Relaxed point defects in Zn3InAlO6 (R3m)

Each is one defect in a periodic cell, named by the atoms that it adds and removes. Nearby atoms may have rearranged, and its site needn't be the most stable one. Unless it was free, the lattice is the bulk crystal's, which may come from another functional.

O in place of one Zn atom (Al9In9O55Zn26, charge -2), loosely relaxed in r2SCAN:
99
Lattice="-4.8729 -8.4402 0 4.8729 -8.4402 0 1.6243 -4.689 13.7613" pbc="T T T"
Zn 1.624 -14.059 0.045
Zn -4.854 -8.431 0.036
Zn -1.62 -8.435 0.046
O -0.013 -14.996 0.649
O -1.62 -12.194 0.63
O 1.603 -12.157 0.623
O -3.246 -9.398 0.647
O 0.014 -9.413 0.62
O 3.252 -9.377 0.615
O 1.63 -6.569 0.604
O -1.599 -6.543 0.616
O 0.002 -3.746 0.604
O 1.667 -14.055 2.449
O -1.594 -8.403 2.441
O -0.013 -16.891 2.512
O -1.661 -14.066 2.475
Al -1.641 -12.204 2.522
Al 1.621 -12.188 2.511
O -3.264 -11.29 2.471
O -0.011 -11.26 2.524
O 3.254 -11.248 2.476
Al -0.005 -9.383 2.506
Al 3.272 -9.365 2.482
O 1.627 -8.442 2.475
Al 1.632 -6.564 2.489
Al -1.601 -6.549 2.494
O 0.02 -5.616 2.48
Al 0.007 -3.747 2.49
Al -0.004 -15.004 2.556
Al -3.247 -9.386 2.552
O 0.021 -14.827 4.323
O -3.061 -9.461 4.313
O -1.658 -12.213 4.392
O 1.63 -12.188 4.377
O 3.013 -9.484 4.359
O -0.011 -9.374 4.371
O 1.616 -6.563 4.369
O -1.595 -6.545 4.368
O -0.005 -3.761 4.37
Zn -1.589 -14.121 5.035
Zn 1.619 -14.098 5.028
Zn -0.027 -11.269 5.005
Zn -3.279 -11.199 5.037
Zn -1.662 -8.421 5.035
Zn 0.018 -5.619 5.045
Zn 3.265 -11.332 5.093
Zn 1.532 -8.387 5.08
O 4.014 -9.059 5.459
O -1.637 -14.054 7.012
O 1.646 -14.05 6.998
O -3.248 -11.275 7.014
O -0.016 -11.255 6.999
O 3.223 -11.337 7.044
O -1.593 -8.427 7.004
O 1.57 -8.42 7.026
O 0.008 -5.627 7.013
Zn 3.327 -9.347 7.407
Zn 1.674 -17.84 7.611
Zn 0.007 -14.962 7.603
Zn 3.246 -15.002 7.645
Zn -1.632 -12.194 7.664
Zn 1.591 -12.195 7.67
Zn 4.874 -12.187 7.656
Zn -0.002 -9.389 7.666
Zn 1.635 -6.566 7.656
O 0.087 -16.837 7.805
O 3.146 -9.431 9.539
O 1.765 -17.9 9.623
O 3.255 -14.994 9.607
O -0.005 -14.837 9.616
O -1.624 -12.187 9.631
O 1.61 -12.189 9.627
O 4.891 -12.197 9.617
O -0.006 -9.38 9.623
O 1.624 -6.54 9.615
In 0.012 -16.866 10.328
In 1.635 -19.685 10.748
In 3.255 -16.879 10.731
In -1.611 -14.06 10.745
In 1.619 -14.057 10.731
In 4.875 -14.061 10.701
In -0.002 -11.248 10.726
In 3.253 -11.234 10.675
In 1.64 -8.439 10.679
O 1.592 -15.959 11.74
O 4.866 -10.259 11.745
O 3.293 -7.534 11.746
O 3.258 -13.116 11.803
O 1.631 -10.308 11.8
O 0.016 -7.494 11.804
O 1.628 -4.687 11.832
O 0.006 -13.1 11.857
O -1.6 -10.316 11.856
Zn 0.003 -18.739 13.708
Zn -1.603 -15.953 13.709
Zn 1.594 -15.96 13.689
Zn 1.638 -10.308 13.739
Zn 3.246 -13.137 13.759
Zn -0.003 -7.505 13.76

O in place of one Zn atom (Al9In9O55Zn26, charge -4), loosely relaxed in r2SCAN:
99
Lattice="-4.8729 -8.4402 0 4.8729 -8.4402 0 1.6243 -4.689 13.7613" pbc="T T T"
Zn 1.611 -14.062 0.031
Zn 3.199 -11.253 0.029
Zn -1.625 -8.464 0.025
Zn 1.599 -8.49 0.029
Zn 4.86 -8.455 0.016
Zn -0.018 -5.643 0.023
O -0.038 -15.01 0.599
O -1.619 -12.193 0.595
O 1.563 -12.17 0.623
O -3.268 -9.416 0.601
O -0.012 -9.45 0.622
O -1.635 -6.578 0.591
O 1.61 -6.599 0.562
O -0.034 -3.753 0.561
O 3.24 -9.384 0.654
O -1.723 -14.07 2.379
O 1.649 -14.079 2.385
O -3.299 -11.345 2.379
O 3.236 -11.301 2.447
O -1.622 -8.417 2.386
O 1.575 -8.43 2.447
O -0.006 -5.633 2.418
O 0 -16.883 2.477
Al -0.029 -15.003 2.491
Al -1.672 -12.222 2.511
Al 1.594 -12.227 2.545
O -0.043 -11.283 2.524
Al -3.258 -9.411 2.494
Al -0.046 -9.394 2.545
Al -1.635 -6.575 2.486
Al 1.596 -6.576 2.473
Al -0.022 -3.775 2.473
Al 3.248 -9.379 2.564
O -0.071 -14.677 4.197
O -3 -9.613 4.198
O 3.104 -9.463 4.333
O 1.584 -6.572 4.349
O -1.589 -6.548 4.315
O -0.026 -3.786 4.35
O -1.687 -12.234 4.372
O 1.614 -12.247 4.384
O -0.055 -9.369 4.384
Zn -1.648 -14.122 5.044
Zn -3.3 -11.26 5.044
Zn -0.027 -11.28 4.979
Zn 3.213 -11.26 5.004
Zn 1.598 -8.475 5.001
Zn -0.025 -5.645 5.048
Zn 1.543 -14.347 5.166
Zn -1.906 -8.383 5.168
O 1.254 -16.159 6.098
O -1.573 -14.078 7.011
O -3.231 -11.207 7.012
O 0.009 -11.248 6.987
O 3.285 -11.234 6.981
O 1.661 -8.416 6.978
O 0.056 -5.591 7.014
O 1.749 -13.855 7.112
O -1.374 -8.433 7.114
Zn 1.589 -17.624 7.436
Zn 0.148 -15.132 7.429
Zn 3.229 -15.014 7.591
Zn -1.613 -12.186 7.614
Zn 4.897 -12.148 7.627
Zn 1.67 -6.563 7.624
Zn 1.644 -12.079 7.687
Zn 0.11 -9.415 7.685
Zn 3.17 -9.423 7.655
O -0.144 -16.958 8.105
O 1.781 -17.903 9.568
O 3.262 -14.995 9.596
O 0.004 -14.823 9.568
O -1.633 -12.195 9.598
O 4.852 -12.191 9.604
O 1.613 -6.582 9.6
O 1.612 -12.165 9.654
O 3.007 -9.515 9.674
O 0.017 -9.4 9.653
In -0.027 -16.893 10.275
In 1.625 -19.684 10.696
In 3.242 -16.885 10.681
In -1.618 -14.075 10.692
In 1.616 -14.072 10.68
In 4.87 -14.071 10.673
In -0.02 -11.262 10.739
In 3.227 -11.272 10.79
In 1.594 -8.447 10.79
O 1.571 -15.975 11.707
O 4.873 -10.269 11.741
O 3.29 -7.528 11.741
O 3.251 -13.166 11.825
O -0.009 -13.128 11.837
O -1.627 -10.323 11.841
O -0.031 -7.483 11.827
O 1.615 -4.696 11.803
O 1.577 -10.344 11.868
Zn 1.584 -15.973 13.653
Zn 4.849 -10.303 13.707
Zn 3.252 -7.537 13.707

O in place of one Zn atom (Al9In9O55Zn26, charge +1, atomic moments summing to 0.9 μB), loosely relaxed in r2SCAN:
99
Lattice="-4.8729 -8.4402 0 4.8729 -8.4402 0 1.6243 -4.689 13.7613" pbc="T T T"
Zn -1.605 -14.068 0.017
Zn -3.232 -11.235 0.016
Zn -1.585 -8.439 0.015
Zn -3.224 -5.599 0.015
Zn 0.028 -5.611 0.009
O 3.281 -9.361 0.461
O -1.592 -12.175 0.629
O -1.6 -6.555 0.63
O 0.031 -15.003 0.658
O 1.676 -12.148 0.667
O -3.231 -9.353 0.658
O 0.064 -9.36 0.67
O 1.633 -6.6 0.651
O -0.019 -3.727 0.652
Al 3.311 -9.345 2.228
O -0.037 -16.903 2.548
Al 0.017 -15.002 2.532
O -1.624 -14.057 2.48
O 1.667 -14.034 2.502
Al -1.61 -12.187 2.507
Al 1.649 -12.155 2.531
O -3.236 -11.26 2.481
O 0.018 -11.244 2.537
Al -3.238 -9.368 2.531
Al 0.045 -9.378 2.534
O -1.574 -8.422 2.505
Al -1.595 -6.55 2.504
Al 1.663 -6.558 2.514
O 0.03 -5.612 2.512
Al 0.03 -3.727 2.516
O 3.283 -11.113 2.602
O 1.765 -8.486 2.604
O 0.015 -14.849 4.341
O -3.11 -9.442 4.342
O -1.621 -12.191 4.379
O 1.668 -12.159 4.403
O 0.046 -9.355 4.407
O -1.602 -6.55 4.385
O 1.638 -6.549 4.385
O 0.023 -3.754 4.387
Zn -1.598 -14.063 5.022
Zn 1.632 -14.086 5.016
Zn -0.001 -11.257 5.013
Zn -3.229 -11.237 5.019
O 3.437 -9.272 5.038
Zn -1.64 -8.421 5.015
Zn 0.012 -5.629 5.024
Zn 3.302 -11.364 5.094
Zn 1.556 -8.343 5.093
O -0.296 -17.051 5.429
O -0.197 -16.994 6.937
O -1.682 -14.089 6.992
O 1.568 -14.122 6.99
O -3.305 -11.284 6.99
O -0.049 -11.281 6.983
O 3.187 -11.345 7.043
O -1.7 -8.458 6.991
O 1.517 -8.45 7.043
O -0.041 -5.653 6.987
Zn 1.618 -17.889 7.619
Zn -0.069 -14.971 7.615
Zn 3.209 -15.022 7.622
Zn 1.535 -12.257 7.64
Zn -1.674 -12.207 7.626
Zn -0.102 -9.422 7.644
Zn 4.842 -12.239 7.651
Zn 3.008 -9.52 7.69
Zn 1.571 -6.569 7.652
O 1.568 -17.818 9.558
O -0.03 -15.052 9.556
O 3.225 -15.015 9.573
O -1.637 -12.195 9.585
O 1.587 -12.2 9.591
O 4.854 -12.19 9.594
O -0.028 -9.404 9.595
O 3.232 -9.386 9.598
O 1.613 -6.578 9.595
In 1.61 -19.694 10.686
In -0.018 -16.89 10.734
In 3.217 -16.891 10.665
In -1.632 -14.077 10.683
In 1.595 -14.086 10.662
In 4.86 -14.07 10.67
In -0.018 -11.269 10.72
In 3.227 -11.261 10.692
In 1.607 -8.453 10.692
O 3.225 -13.143 11.748
O -0.023 -7.513 11.75
O 1.619 -15.943 11.799
O -0.007 -13.158 11.808
O -1.649 -10.308 11.807
O 1.617 -10.319 11.81
O 4.859 -10.33 11.812
O 3.231 -7.505 11.811
O 1.624 -4.689 11.766
Zn -3.163 -13.079 13.694
Zn 3.239 -13.108 13.668
Zn 0.021 -7.524 13.672
Zn 1.659 -15.923 13.759

O in place of one Zn atom (Al9In9O55Zn26, charge -1, atomic moments summing to 0.9 μB), loosely relaxed in r2SCAN:
99
Lattice="-4.8729 -8.4402 0 4.8729 -8.4402 0 1.6243 -4.689 13.7613" pbc="T T T"
Zn 1.623 -14.06 0.029
Zn -4.854 -8.416 0.013
Zn -1.618 -8.444 0.026
Zn 3.242 -5.618 0.01
Zn 1.615 -2.804 0.004
O -1.627 -12.176 0.633
O 1.616 -12.165 0.637
O 0.02 -9.391 0.641
O 3.248 -9.377 0.585
O -1.611 -6.559 0.62
O 1.611 -6.591 0.624
O -0.023 -3.755 0.622
O -0.007 -14.993 0.66
O -3.249 -9.371 0.655
Al 3.271 -9.366 2.434
O -0.027 -16.893 2.509
O -1.67 -14.059 2.467
O 1.661 -14.056 2.467
Al -1.655 -12.195 2.523
Al 1.617 -12.191 2.517
O -3.28 -11.271 2.474
O -0.017 -11.259 2.527
O 3.247 -11.228 2.509
Al -0.002 -9.383 2.518
O 1.65 -8.457 2.529
O -1.597 -8.416 2.478
Al -1.616 -6.559 2.504
Al 1.624 -6.563 2.502
O 0.004 -5.626 2.499
Al -0.004 -3.751 2.502
Al -0.007 -15.004 2.56
Al -3.258 -9.37 2.55
O -0.013 -14.835 4.33
O -3.103 -9.446 4.336
O -1.673 -12.196 4.389
O 1.611 -12.202 4.386
O 3.137 -9.459 4.407
O 0.002 -9.374 4.393
O -1.609 -6.553 4.386
O 1.619 -6.56 4.382
O -0.008 -3.764 4.38
Zn -1.602 -14.086 5.048
Zn 1.592 -14.135 5.04
Zn -0.041 -11.277 5.009
Zn -1.668 -8.426 5.048
Zn 0.007 -5.629 5.039
Zn 3.237 -11.398 5.093
Zn -3.287 -11.205 5.055
Zn 1.54 -8.382 5.068
O 4.346 -9.168 5.183
O -1.635 -14.041 7.022
O 1.646 -14.047 7.012
O -3.249 -11.253 7.028
O -0.005 -11.251 6.991
O 3.233 -11.278 7.036
O -1.589 -8.432 7.017
O 1.638 -8.44 7.011
O 0.012 -5.623 7.009
O 0.034 -16.836 7.328
Zn 1.638 -17.806 7.615
Zn 0 -14.97 7.616
Zn 3.25 -15.001 7.633
Zn -1.629 -12.177 7.647
Zn 4.88 -12.186 7.648
Zn 0.015 -9.385 7.636
Zn 3.302 -9.374 7.582
Zn 1.639 -6.562 7.64
Zn 1.6 -12.19 7.651
O 1.66 -17.836 9.615
O -0.005 -14.951 9.616
O 3.254 -14.995 9.595
O -1.621 -12.181 9.616
O 1.614 -12.181 9.609
O 4.88 -12.184 9.607
O 0.004 -9.379 9.598
O 3.226 -9.389 9.597
O 1.627 -6.554 9.6
In 0.002 -16.87 10.627
In 1.629 -19.684 10.721
In 3.255 -16.874 10.693
In -1.62 -14.06 10.715
In 1.624 -14.061 10.695
In 4.88 -14.058 10.689
In 0.001 -11.244 10.719
In 3.251 -11.239 10.691
In 1.634 -8.436 10.687
O 1.625 -15.938 11.785
O 0.009 -13.118 11.828
O 3.253 -13.122 11.782
O -1.613 -10.303 11.827
O 1.631 -10.307 11.801
O 4.872 -10.296 11.805
O 0.008 -7.495 11.784
O 3.258 -7.503 11.801
O 1.629 -4.684 11.814
Zn 1.611 -15.947 13.736
Zn 3.24 -13.136 13.726
Zn 1.627 -10.317 13.748
Zn -0.009 -7.51 13.732

O in place of one Zn atom (Al9In9O55Zn26, charge -3, atomic moments summing to 0.9 μB), loosely relaxed in r2SCAN:
99
Lattice="-4.8729 -8.4402 0 4.8729 -8.4402 0 1.6243 -4.689 13.7613" pbc="T T T"
Zn 1.609 -14.071 0.023
Zn 3.208 -11.264 0.025
Zn -1.628 -8.463 0.021
Zn 1.603 -8.479 0.024
Zn 4.857 -8.459 0.019
Zn -0.018 -5.646 0.012
O -0.037 -15.012 0.604
O -1.62 -12.195 0.605
O 1.567 -12.18 0.621
O -3.265 -9.417 0.605
O -0.013 -9.441 0.62
O -1.635 -6.577 0.6
O 1.615 -6.587 0.573
O -0.02 -3.759 0.573
O 3.233 -9.394 0.65
O -1.703 -14.07 2.412
O 1.641 -14.08 2.411
O -3.29 -11.33 2.412
O -1.626 -8.422 2.411
O -0.011 -5.637 2.442
O -0.008 -16.891 2.468
Al -0.028 -15.015 2.497
Al -1.662 -12.217 2.506
Al 1.6 -12.222 2.531
O -0.031 -11.273 2.533
O 3.238 -11.307 2.454
Al -3.267 -9.406 2.499
Al -0.036 -9.387 2.531
O 1.576 -8.428 2.454
Al -1.638 -6.575 2.488
Al 1.601 -6.573 2.474
Al -0.018 -3.775 2.474
Al 3.246 -9.384 2.558
O -0.056 -14.774 4.237
O -3.069 -9.552 4.237
O 3.107 -9.462 4.334
O -1.608 -6.553 4.34
O -1.669 -12.22 4.375
O 1.617 -12.242 4.389
O -0.05 -9.357 4.388
O 1.589 -6.57 4.354
O -0.024 -3.783 4.354
Zn -1.639 -14.115 5.018
Zn -3.296 -11.253 5.02
Zn -0.017 -11.262 4.986
Zn 3.231 -11.25 5.006
Zn 1.62 -8.461 5.005
Zn -0.015 -5.64 5.032
Zn 1.56 -14.235 5.102
Zn -1.806 -8.411 5.101
O 1.124 -16.233 6.013
O -1.593 -14.072 6.995
O 3.261 -11.256 6.992
O -3.237 -11.226 6.997
O 0.006 -11.247 6.993
O 1.63 -8.427 6.992
O 0.049 -5.596 7.004
O 1.703 -13.956 7.083
O -1.488 -8.424 7.084
Zn 1.585 -17.706 7.471
Zn 0.078 -15.095 7.472
Zn 3.277 -14.986 7.627
Zn -1.618 -12.189 7.622
Zn 4.89 -12.153 7.633
Zn 3.174 -9.422 7.649
Zn 1.663 -6.565 7.632
Zn 1.627 -12.137 7.677
Zn 0.047 -9.398 7.679
O -0.108 -16.941 8.061
O 1.781 -17.899 9.577
O 3.269 -14.991 9.601
O 0.008 -14.827 9.573
O -1.628 -12.193 9.598
O 1.621 -12.175 9.64
O 4.864 -12.191 9.602
O 0.013 -9.387 9.64
O 1.619 -6.57 9.599
O 3.046 -9.492 9.658
In -0.009 -16.881 10.3
In 1.63 -19.684 10.705
In 3.247 -16.881 10.7
In -1.612 -14.071 10.703
In 1.62 -14.071 10.698
In 4.878 -14.066 10.687
In -0.01 -11.259 10.73
In 3.24 -11.265 10.771
In 1.607 -8.437 10.772
O 1.581 -15.97 11.717
O 4.878 -10.265 11.738
O 3.296 -7.526 11.739
O 3.255 -13.152 11.821
O 0 -13.118 11.834
O -1.615 -10.323 11.835
O 1.591 -10.336 11.849
O -0.016 -7.486 11.824
O 1.623 -4.693 11.807
Zn 1.587 -15.971 13.661
Zn 4.856 -10.303 13.702
Zn 3.255 -7.534 13.702

O in place of one Al atom (Al8In9O55Zn27, charge -1), loosely relaxed in r2SCAN:
99
Lattice="-4.8729 -8.4402 0 4.8729 -8.4402 0 1.6243 -4.689 13.7613" pbc="T T T"
Zn -1.627 -14.066 0.186
Zn -3.241 -11.257 0.186
O 0.048 -15.022 0.619
O 1.62 -12.214 0.641
O -1.513 -12.133 0.569
O -0.023 -9.369 0.641
O 3.237 -9.389 0.64
O -3.234 -9.328 0.618
O -1.646 -6.576 0.637
O 1.558 -6.587 0.612
O -0.046 -3.8 0.611
O -0.015 -16.89 2.517
Al -0.014 -15.05 2.52
O 1.63 -14.096 2.528
Al 1.684 -12.272 2.519
O -1.067 -11.888 2.454
O 3.203 -11.27 2.519
O 0.156 -11.163 2.504
Al -3.293 -9.369 2.519
Al 3.249 -9.382 2.518
Al -0.039 -9.288 2.519
O 1.59 -8.479 2.519
O -1.645 -8.424 2.528
Al -1.633 -6.572 2.523
Al 1.595 -6.603 2.518
O 3.223 -5.996 2.518
O -0.031 -5.648 2.519
Al -0.043 -3.761 2.516
O 1.293 -2.651 2.516
O 0.044 -15.03 4.423
O 1.615 -12.204 4.398
O -0.013 -9.387 4.398
O 3.242 -9.388 4.397
O -3.24 -9.329 4.421
O -1.636 -6.573 4.418
O 1.553 -6.594 4.425
O -0.05 -3.802 4.422
O -1.54 -12.152 4.529
Zn -1.632 -14.06 4.844
Zn -3.234 -11.268 4.839
Zn 3.252 -11.259 5.044
Zn 1.628 -8.45 5.046
Zn -0.004 -16.892 5.053
Zn 1.618 -14.08 5.062
Zn 0.04 -11.238 5.112
Zn -1.63 -8.446 5.063
Zn -0.019 -5.64 5.073
O -1.633 -14.08 6.927
O -3.26 -11.253 6.923
O -0.012 -16.887 7.028
O 1.613 -14.066 7.035
O 3.247 -11.244 7.017
O -1.628 -8.445 7.036
O 1.631 -8.447 7.019
O -0.005 -5.628 7.048
O 0.015 -11.244 7.069
Zn 1.609 -17.853 7.617
Zn -0.041 -15.001 7.62
Zn 3.239 -15.006 7.631
Zn -1.657 -12.212 7.567
Zn 1.64 -12.192 7.645
Zn 4.892 -12.173 7.616
Zn 0.005 -9.362 7.647
Zn 1.645 -6.557 7.62
Zn 3.248 -9.378 7.675
O 1.602 -17.819 9.596
O -0.018 -15.011 9.599
O 3.249 -14.998 9.587
O -1.644 -12.198 9.566
O 1.643 -12.179 9.597
O 4.866 -12.169 9.597
O 0.014 -9.354 9.599
O 3.251 -9.37 9.637
O 1.633 -6.572 9.6
In -0.006 -11.249 10.644
In 1.617 -19.685 10.713
In 3.251 -16.879 10.661
In -1.628 -14.071 10.715
In 1.623 -14.053 10.659
In 4.873 -14.059 10.674
In 3.257 -11.244 10.744
In 1.635 -8.428 10.745
In -0.009 -16.879 10.751
O 1.652 -15.918 11.769
O 0.009 -13.114 11.769
O 3.249 -13.143 11.796
O -1.612 -10.308 11.771
O 1.601 -10.324 11.786
O -0.015 -7.488 11.795
O 1.616 -4.689 11.794
O 4.879 -10.311 11.88
O 3.254 -7.493 11.881
Zn 1.699 -15.898 13.696
Zn -0.01 -13.12 13.724
Zn -1.626 -10.33 13.726
Zn 1.591 -10.338 13.739
Zn 3.248 -13.133 13.754
Zn 0.002 -7.507 13.754
Zn 1.618 -4.697 13.76

O in place of one Al atom (Al8In9O55Zn27, charge -3), loosely relaxed in r2SCAN:
99
Lattice="-4.8729 -8.4402 0 4.8729 -8.4402 0 1.6243 -4.689 13.7613" pbc="T T T"
Zn -1.614 -14.099 0.147
Zn 1.633 -2.871 0.135
Zn 0.004 -11.242 0.158
O 0.073 -15.039 0.602
O 1.646 -12.245 0.613
O -3.173 -9.357 0.643
O 3.308 -9.403 0.626
O 0.014 -9.316 0.622
O -1.647 -6.577 0.618
O 1.57 -6.6 0.61
O -0.065 -3.822 0.605
O -3.007 -11.958 2.349
O 0.013 -16.815 2.521
Al -0.011 -14.985 2.503
O -1.623 -14.308 2.468
O 1.631 -14.078 2.526
Al 1.616 -12.194 2.513
O 3.214 -11.306 2.523
O 0.214 -11.118 2.515
Al 0.048 -9.361 2.513
Al 3.303 -9.416 2.506
Al -3.232 -9.189 2.518
O 1.678 -8.464 2.511
O -1.587 -8.399 2.527
Al -1.632 -6.562 2.511
Al 1.641 -6.587 2.502
O -0.034 -5.706 2.527
Al -0.029 -3.851 2.502
O 0.922 -2.346 2.603
O 0.021 -14.997 4.415
O 1.641 -12.226 4.429
O 3.308 -9.398 4.39
O -3.185 -9.278 4.427
O 0.027 -9.304 4.417
O -1.649 -6.558 4.42
O 1.605 -6.598 4.405
O -0.023 -3.82 4.428
Zn -1.635 -14.039 4.899
Zn -0.017 -11.24 4.865
Zn 3.254 -11.273 5.027
Zn -3.3 -11.2 4.979
Zn 1.692 -8.458 5.044
Zn 0.006 -5.668 5.036
Zn 0.026 -16.854 5.063
Zn 1.609 -14.071 5.073
O -1.66 -12.155 5.068
Zn -1.577 -8.416 5.096
O 0.013 -16.875 7.026
O -1.593 -14.156 7.015
O 1.625 -14.079 7.05
O -3.324 -11.169 7.044
O 0.089 -11.204 6.987
O 3.265 -11.233 7.014
O 1.68 -8.459 7.022
O 0.01 -5.642 7.006
O -1.613 -8.44 7.063
Zn -1.615 -12.184 7.325
Zn 3.261 -14.997 7.636
Zn 1.634 -12.179 7.607
Zn 4.884 -12.198 7.615
Zn 0.036 -9.382 7.616
Zn 1.651 -6.569 7.612
Zn 1.612 -17.789 7.731
Zn -0.004 -15.024 7.72
Zn 3.301 -9.376 7.729
O -1.617 -12.197 9.473
O 3.282 -14.999 9.574
O 1.659 -12.211 9.576
O 4.871 -12.235 9.567
O 0.018 -9.356 9.58
O 1.607 -6.578 9.564
O 1.583 -17.771 9.688
O 0.028 -15.081 9.682
O 3.314 -9.361 9.687
In 1.64 -19.709 10.625
In -1.615 -14.069 10.621
In 0.002 -11.264 10.598
In 3.261 -16.871 10.693
In 1.653 -14.083 10.691
In 4.891 -14.08 10.699
In 3.275 -11.267 10.698
In 1.647 -8.44 10.7
In 0.029 -16.89 11.156
O 0.008 -13.108 11.743
O -1.588 -10.343 11.737
O 1.795 -15.853 11.843
O 3.276 -13.143 11.792
O 4.905 -10.506 11.818
O 1.611 -10.346 11.761
O 0.018 -7.508 11.787
O 3.128 -7.41 11.826
O 1.658 -4.697 11.76
O 0.036 -16.911 13.56
Zn 3.295 -13.15 13.749
Zn -3.188 -13.149 13.721
Zn 0.032 -13.124 13.696
Zn 1.607 -10.356 13.715
Zn -1.619 -10.324 13.691
Zn -0.009 -7.53 13.745

O in place of one Al atom (Al8In9O55Zn27, charge -2, atomic moments summing to 0.9 μB), loosely relaxed in r2SCAN:
99
Lattice="-4.8729 -8.4402 0 4.8729 -8.4402 0 1.6243 -4.689 13.7613" pbc="T T T"
O -1.642 -12.185 0.063
Zn -1.615 -14.082 0.175
Zn 0.006 -11.25 0.178
O 0.073 -15.044 0.61
O 1.677 -12.236 0.618
O -3.207 -9.358 0.642
O 3.283 -9.394 0.632
O -0.001 -9.316 0.623
O -1.624 -6.567 0.624
O 1.566 -6.586 0.619
O 0.014 -3.776 0.642
O 0.027 -16.889 2.521
Al 0.012 -15.027 2.512
O -1.605 -14.395 2.498
O 1.636 -14.077 2.521
Al 1.641 -12.188 2.517
O -2.713 -12.114 2.46
O 3.268 -11.279 2.523
O 0.259 -11.107 2.518
Al 0.05 -9.366 2.516
Al 3.264 -9.389 2.513
Al -3.208 -9.224 2.52
O -1.592 -8.402 2.526
O 1.652 -8.448 2.516
Al -1.63 -6.557 2.516
Al 1.638 -6.586 2.511
O -0.036 -5.672 2.531
Al -0.039 -3.833 2.522
O 1.274 -2.56 2.567
O 0.048 -15.024 4.42
O 1.66 -12.23 4.424
O 3.274 -9.387 4.397
O -3.218 -9.324 4.412
O 0.004 -9.314 4.419
O -1.634 -6.558 4.418
O 1.584 -6.587 4.414
O 0.003 -3.774 4.414
O -1.688 -12.159 4.835
Zn -1.623 -14.057 4.871
Zn -0.018 -11.253 4.853
Zn 3.251 -11.265 5.033
Zn 1.651 -8.446 5.045
Zn 0.002 -5.639 5.042
Zn 0.007 -16.872 5.061
Zn 1.622 -14.074 5.071
Zn -3.3 -11.191 5.094
Zn -1.598 -8.418 5.074
O 0 -16.882 7.023
O -1.609 -14.111 6.979
O 1.623 -14.074 7.045
O 0.039 -11.228 6.964
O 3.249 -11.243 7.008
O 1.645 -8.45 7.022
O -1.634 -8.436 7.042
O -0.012 -5.625 7.01
O -3.302 -11.198 7.081
Zn -1.615 -12.19 7.459
Zn 3.249 -15.001 7.649
Zn 1.61 -12.178 7.612
Zn 4.855 -12.194 7.637
Zn 0.006 -9.391 7.608
Zn 1.637 -6.552 7.583
Zn 1.608 -17.783 7.718
Zn -0.016 -15.01 7.667
Zn 3.267 -9.38 7.679
O -1.625 -12.182 9.507
O 1.604 -6.559 9.543
O 0.021 -15.052 9.629
O 3.263 -15.006 9.597
O 1.643 -12.198 9.583
O 4.864 -12.209 9.587
O -0.008 -9.366 9.573
O 3.29 -9.374 9.636
O 1.597 -17.785 9.665
In -1.618 -14.054 10.596
In -0.001 -11.259 10.631
In 1.626 -8.437 10.64
In 1.63 -19.7 10.662
In 3.255 -16.875 10.717
In 1.631 -14.076 10.698
In 4.885 -14.073 10.687
In 3.26 -11.256 10.713
In 0.018 -16.888 10.958
O 1.713 -15.892 11.845
O -0.01 -13.116 11.76
O 3.264 -13.14 11.797
O 4.891 -10.42 11.831
O -1.601 -10.337 11.764
O 1.608 -10.311 11.77
O 0.028 -7.504 11.793
O 3.167 -7.436 11.752
O 1.652 -4.702 11.765
Zn -3.221 -13.138 13.723
Zn 0.023 -13.117 13.711
Zn -1.613 -10.324 13.719
Zn 1.62 -10.324 13.724
Zn 3.224 -7.476 13.728
Zn 3.273 -13.138 13.759
Zn 0.017 -7.524 13.755
